Relaxed surfaces of Pd5PSn (P4/mmm)

Miller indices refer to the conventional cell with roughly a = 4.0 Å, c = 7.0 Å. A slab's termination, or an adsorbate's site, needn't be the most stable one. Unless it was free, the lattice is the bulk crystal's, which may come from another functional.

A (112) slab (4 P, 20 Pd and 4 Sn atoms), relaxed in RPBE:
28
Lattice="5.686 0 0 0 9.0927 0 0 0 21.3828" pbc="T T F"
Pd 1.432 2.997 7.228
Pd 4.254 2.997 7.228
Sn 2.843 5.518 7.323
P 2.843 1.014 7.422
Pd 0 5.54 7.383
Pd 1.448 8.1 7.617
Pd 4.238 8.1 7.617
Pd 1.425 1.191 9.383
Pd 4.261 1.191 9.383
Sn 0 3.778 9.511
P 0 8.306 9.537
Pd 2.843 3.722 9.651
Pd 1.437 6.308 9.802
Pd 4.249 6.308 9.802
Pd 1.406 8.526 11.581
Pd 4.28 8.526 11.581
Pd 0 2.019 11.732
P 2.843 6.528 11.846
Sn 2.843 1.963 11.872
Pd 1.418 4.55 11.999
Pd 4.268 4.55 11.999
Pd 1.395 6.733 13.766
Pd 4.291 6.733 13.766
Pd 2.843 0.201 14
P 0 4.727 13.96
Sn 0 0.223 14.06
Pd 1.411 2.744 14.155
Pd 4.275 2.744 14.155

A (112) slab with O added as an adsorbate (1 O, 4 P, 20 Pd and 4 Sn atoms), relaxed in RPBE with the first 14 atoms held:
29
Lattice="5.686 0 0 0 9.0927 0 0 0 21.3828" pbc="T T F"
Pd 1.432 2.997 5.978
Pd 4.254 2.997 5.978
Pd 0 5.54 6.133
Sn 2.843 5.518 6.073
P 2.843 1.014 6.172
Pd 1.448 8.1 6.367
Pd 4.238 8.1 6.367
Pd 1.425 1.191 8.133
Pd 4.261 1.191 8.133
Sn 0 3.778 8.261
P 0 8.306 8.287
Pd 2.843 3.722 8.401
Pd 1.437 6.308 8.552
Pd 4.249 6.308 8.552
Pd 1.407 8.546 10.298
Pd 4.279 8.546 10.298
Pd 0 2.029 10.457
Sn 2.843 1.938 10.576
P 2.843 6.546 10.58
Pd 1.422 4.537 10.811
Pd 4.264 4.537 10.811
Pd 1.41 6.812 12.443
Pd 4.276 6.812 12.443
Pd 2.843 0.156 12.749
P 0 4.408 12.73
Sn 0 0.157 12.778
Pd 1.435 2.584 12.911
Pd 4.251 2.584 12.911
O 0.001 5.411 13.93

A (112) slab with OH added as an adsorbate (1 H, 1 O, 4 P, 20 Pd and 4 Sn atoms), relaxed in RPBE with the first 14 atoms held:
30
Lattice="5.686 0 0 0 9.0927 0 0 0 21.3828" pbc="T T F"
Pd 1.432 2.997 5.978
Pd 4.254 2.997 5.978
Pd 0 5.54 6.133
Sn 2.843 5.518 6.073
P 2.843 1.014 6.172
Pd 1.448 8.1 6.367
Pd 4.238 8.1 6.367
Pd 1.425 1.191 8.133
Pd 4.261 1.191 8.133
Sn 0 3.778 8.261
P 0 8.306 8.287
Pd 2.843 3.722 8.401
Pd 1.437 6.308 8.552
Pd 4.249 6.308 8.552
Pd 1.414 8.523 10.309
Pd 4.272 8.523 10.309
Pd 0 2.008 10.585
Sn 2.843 1.962 10.607
P 2.843 6.51 10.578
Pd 1.412 4.528 10.737
Pd 4.274 4.528 10.737
Pd 1.39 6.719 12.49
Pd 4.296 6.719 12.49
Pd 2.843 0.163 12.703
P 0 4.726 12.682
Sn 0 0.15 12.767
Pd 1.408 2.733 12.96
Pd 4.278 2.733 12.96
O 2.843 2.931 14.599
H 2.843 3.878 14.824

A (112) slab with OH added as an adsorbate (1 H, 1 O, 4 P, 20 Pd and 4 Sn atoms), relaxed in RPBE with the first 14 atoms held:
30
Lattice="5.686 0 0 0 9.0927 0 0 0 21.3828" pbc="T T F"
Pd 1.432 2.997 5.978
Pd 4.254 2.997 5.978
Pd 0 5.54 6.133
Sn 2.843 5.518 6.073
P 2.843 1.014 6.172
Pd 1.448 8.1 6.367
Pd 4.238 8.1 6.367
Pd 1.425 1.191 8.133
Pd 4.261 1.191 8.133
Sn 0 3.778 8.261
P 0 8.306 8.287
Pd 2.843 3.722 8.401
Pd 1.437 6.308 8.552
Pd 4.249 6.308 8.552
Pd 1.405 8.52 10.31
Pd 4.266 8.521 10.309
Pd 5.681 2.015 10.476
Sn 2.836 1.96 10.573
P 2.838 6.487 10.57
Pd 1.411 4.539 10.757
Pd 4.277 4.546 10.765
Pd 1.375 6.71 12.493
Pd 4.276 6.717 12.5
Pd 2.827 0.197 12.718
Sn 5.673 0.169 12.776
Pd 1.392 2.726 12.868
Pd 4.265 2.717 12.863
P 5.672 4.742 13.036
O 5.661 4.858 14.741
H 5.601 3.977 15.157
